Relaxed structures from a DFT study of the gas-phase silylation Cu(iPr-amd) + SiH4 → Cu(SiH3) + HiPr-amd; HiPr-amd: N,N'-diisopropylacetamidine, iPr-amd: N,N'-diisopropylacetamidinate

They can include metastable forms and fragments. Learned potentials proposed many of the starting structures.

The products' complex (8 C, 1 Cu, 21 H, 2 N and 1 Si atoms, singlet), relaxed in ωB97X-D3(BJ):
33
pbc="F F F"
Cu -1.389 0.134 -0.67
C 1.979 0.315 2.13
H 1.818 -0.524 2.822
H 1.712 1.244 2.655
H 3.048 0.356 1.885
C 1.139 0.145 0.88
N -0.153 0.136 0.877
C -0.899 0.321 2.133
H -0.234 0.195 3.001
C -1.99 -0.745 2.23
H -1.555 -1.756 2.182
H -2.545 -0.646 3.176
H -2.707 -0.645 1.398
C -1.483 1.733 2.169
H -0.686 2.492 2.118
H -2.062 1.895 3.092
H -2.153 1.888 1.307
N 1.869 0.014 -0.254
C 1.369 -0.257 -1.602
H 0.497 0.401 -1.773
C 2.452 0.129 -2.604
H 3.359 -0.483 -2.459
H 2.725 1.191 -2.506
H 2.094 -0.042 -3.629
C 0.928 -1.712 -1.757
H 1.792 -2.389 -1.654
H 0.469 -1.868 -2.744
H 0.18 -1.981 -0.996
Si -2.817 0.128 -2.431
H 2.867 -0.021 -0.137
H -3.433 1.449 -2.799
H -2.182 -0.314 -3.725
H -4.008 -0.783 -2.318

The reactants' complex (8 C, 1 Cu, 21 H, 2 N and 1 Si atoms, singlet), relaxed in ωB97X-D3(BJ):
33
pbc="F F F"
Cu 0.916 0.473 1.152
C -1.521 -0.391 -1.807
H -0.955 -0.877 -2.616
H -2.281 -1.105 -1.459
H -2.031 0.487 -2.221
C -0.586 -0.022 -0.678
N 0.057 -0.935 0.048
C -0.176 -2.362 -0.037
H -0.474 -2.639 -1.066
C 1.129 -3.094 0.278
H 1.925 -2.781 -0.414
H 1.005 -4.186 0.206
H 1.456 -2.854 1.303
C -1.292 -2.798 0.92
H -2.237 -2.283 0.687
H -1.469 -3.885 0.871
H -1.017 -2.536 1.955
N -0.302 1.216 -0.305
C -0.741 2.414 -0.993
H -1.794 2.308 -1.319
C -0.683 3.582 -0.01
H -1.021 4.52 -0.479
H 0.351 3.724 0.344
H -1.316 3.38 0.867
C 0.118 2.694 -2.232
H -0.201 3.616 -2.745
H 1.174 2.808 -1.935
H 0.06 1.862 -2.951
Si 2.347 -0.162 2.881
H 3.319 -0.906 2.044
H 1.381 -1.057 3.563
H 1.757 1.208 2.227
H 3.102 0.58 3.923
